Relaxed structures: P63/mmc La(0001) on P-3m1 CaMg2Bi2(0001)

12 cells of La(0001) on 7 of CaMg2Bi2(0001), with [1-100] along [5-4-10]; the film is strained by −3.6% and −3.6% in the plane and +5.5% along its normal. The learned potential PET-MAD placed the film on the substrate, for up to three pairs of terminations. DFT then relaxed up to 6 Å on each side of the interface, with the rest of the substrate held and the rest of the film rigid, and the same atoms of each slab alone.

The interface (Bi42Ca21La48Mg42), relaxed in r2SCAN+rVV10:
153
Lattice="-2.367 12.2996 0 -9.4682 -8.1997 0 0 0 46.08" pbc="T T F"
Mg -9.469 -2.73 6.945
Mg -4.735 -2.73 6.945
Mg -7.102 1.37 6.945
Mg -2.368 1.37 6.945
Mg -9.469 5.47 6.945
Mg -4.735 5.47 6.945
Mg -2.368 9.57 6.945
Bi -9.467 -5.464 7.565
Bi -7.1 -1.364 7.565
Bi -2.366 -1.364 7.565
Bi -9.467 2.736 7.565
Bi -4.733 2.736 7.565
Bi -7.1 6.836 7.565
Bi -2.366 6.836 7.565
Ca -7.096 -4.098 9.533
Ca -9.463 0.002 9.533
Ca -4.729 0.002 9.533
Ca -11.83 4.101 9.533
Ca -7.096 4.101 9.533
Ca -2.362 4.101 9.533
Ca -4.729 8.201 9.533
Bi -9.468 -2.733 11.393
Bi -4.734 -2.733 11.393
Bi -7.101 1.367 11.393
Bi -2.367 1.367 11.393
Bi -9.468 5.467 11.393
Bi -4.734 5.466 11.393
Bi -2.367 9.566 11.393
Mg -9.468 -5.466 12.386
Mg -7.101 -1.367 12.386
Mg -2.367 -1.367 12.386
Mg -9.468 2.733 12.386
Mg -4.734 2.733 12.386
Mg -7.101 6.833 12.386
Mg -2.367 6.833 12.386
Mg -9.468 -2.733 14.355
Mg -4.734 -2.733 14.355
Mg -7.101 1.367 14.355
Mg -2.367 1.367 14.355
Mg -9.468 5.467 14.355
Mg -4.734 5.466 14.355
Mg -2.367 9.566 14.355
Bi -9.468 -5.466 15.348
Bi -7.101 -1.367 15.348
Bi -2.367 -1.367 15.348
Bi -9.468 2.733 15.348
Bi -4.734 2.733 15.348
Bi -7.101 6.833 15.348
Bi -2.367 6.833 15.348
Ca -7.101 -4.1 17.196
Ca -9.468 0 17.196
Ca -4.734 0 17.196
Ca 0 0 17.196
Ca -7.101 4.1 17.196
Ca -2.367 4.1 17.196
Ca -4.734 8.2 17.196
Bi -9.468 -2.733 19.044
Bi -4.734 -2.733 19.044
Bi -7.101 1.367 19.044
Bi -2.367 1.367 19.044
Bi -9.468 5.467 19.044
Bi -4.734 5.466 19.044
Bi -2.367 9.566 19.044
Mg -9.468 -5.466 20.037
Mg -7.101 -1.367 20.037
Mg -2.367 -1.367 20.037
Mg -9.468 2.733 20.037
Mg -4.734 2.733 20.037
Mg -7.101 6.833 20.037
Mg -2.367 6.833 20.037
Mg -9.468 -2.733 22.006
Mg -4.734 -2.733 22.006
Mg -7.101 1.367 22.006
Mg -2.367 1.367 22.006
Mg -9.468 5.467 22.006
Mg -4.734 5.466 22.006
Mg -2.367 9.566 22.006
Bi -9.466 -5.475 22.994
Bi -2.362 -1.358 23.01
Bi -9.485 2.737 23.004
Bi -4.727 2.733 22.999
Bi -7.101 6.849 22.988
Bi -2.372 6.815 22.997
Bi -7.096 -1.368 23.08
Ca -7.128 -4.156 24.832
Ca -9.547 -0.01 24.804
Ca -2.304 4.043 24.847
Ca -7.115 4.115 24.756
Ca -4.726 8.218 24.819
Ca -0.036 0.049 24.925
Ca -4.66 0.057 24.853
Bi -4.666 5.404 26.514
Bi -9.362 5.577 26.67
Bi -2.3 9.502 26.666
Bi -7.169 1.387 26.769
Bi -4.586 -2.69 26.932
Mg -7.14 -1.441 26.945
Bi -2.593 1.486 26.925
Bi -9.585 -2.908 27.009
Mg -9.54 2.866 27.641
Mg -2.133 -1.236 27.672
Mg -6.867 6.766 27.808
Mg -9.438 -5.771 27.855
Mg -6.296 3.747 28.322
Mg -3.69 7.521 28.343
La -9.366 -0.319 29.078
La -5.054 0.113 29.136
La -2.905 4.084 29.082
La -6.849 -3.728 29.328
La -9.366 5.204 30.102
La -2.352 10.312 30.137
La -3.325 -2.756 30.527
La -1.626 0.939 30.495
La -7.98 2.26 30.589
La -9.566 -3.902 30.672
La -5.904 5.857 30.951
La -2.402 7.126 31.354
La -6.785 -1.28 32.236
La -5.402 2.129 32.599
La -7.88 -4.918 33.259
La -2.177 3.043 33.263
La -4.617 -3.947 33.388
La -3.403 -0.594 33.385
La -9.379 1.314 33.364
La -11.461 4.158 33.408
La -9.905 -1.959 33.588
La -7.799 4.708 33.565
La -4.342 5.427 33.663
La -3.332 8.996 33.697
La -10.051 -4.009 36.444
La -6.5 -3.326 36.444
La -8.867 -0.592 36.444
La -5.317 0.091 36.444
La -1.766 0.774 36.444
La -11.234 2.141 36.444
La -7.684 2.824 36.444
La -4.133 3.508 36.444
La -10.051 5.557 36.444
La -6.5 6.241 36.444
La -2.95 6.924 36.444
La -5.317 9.657 36.444
La -9.658 -6.06 39.388
La -8.474 -2.643 39.388
La -4.924 -1.96 39.388
La -10.841 0.09 39.388
La -7.291 0.774 39.388
La -3.74 1.457 39.388
La -9.658 3.507 39.388
La -6.107 4.19 39.388
La -2.557 4.873 39.388
La -8.474 6.923 39.388
La -4.924 7.607 39.388
La -3.74 11.023 39.388

The strained slab of P63/mmc La(0001) alone (La48), relaxed in r2SCAN+rVV10:
48
Lattice="-2.367 12.2996 0 -9.4682 -8.1997 0 0 0 22.4" pbc="T T F"
La -8.519 -6.462 6.84
La -6.146 0.37 6.841
La -4.961 3.789 6.845
La -7.332 -3.047 6.872
La -9.772 -0.267 6.948
La -3.781 7.207 6.865
La -2.599 10.622 6.86
La -3.845 -2.326 6.974
La -2.672 1.102 6.971
La -8.582 3.139 6.973
La -1.484 4.502 6.97
La -7.407 6.563 6.954
La -8.894 -4.423 9.712
La -7.713 -0.989 9.702
La -0.608 0.372 9.708
La -6.519 2.416 9.708
La -5.349 5.831 9.703
La -4.155 9.252 9.72
La -5.355 -3.703 9.8
La -4.176 -0.29 9.789
La -10.096 1.763 9.796
La -2.998 3.14 9.803
La -8.908 5.184 9.781
La -1.796 6.544 9.782
La -8.596 -6.423 12.864
La -7.412 -3.007 12.864
La -3.862 -2.324 12.864
La -9.779 -0.274 12.864
La -6.229 0.41 12.864
La -2.678 1.093 12.864
La -8.596 3.143 12.864
La -5.045 3.826 12.864
La -1.495 4.51 12.864
La -7.412 6.559 12.864
La -3.862 7.243 12.864
La -2.678 10.659 12.864
La -7.02 -5.058 15.808
La -9.387 -2.324 15.808
La -5.836 -1.641 15.808
La -2.285 -0.958 15.808
La -8.203 1.092 15.808
La -4.653 1.776 15.808
La -1.102 2.459 15.808
La -10.57 3.825 15.808
La -7.02 4.509 15.808
La -3.469 5.192 15.808
La -5.836 7.925 15.808
La -2.285 8.609 15.808
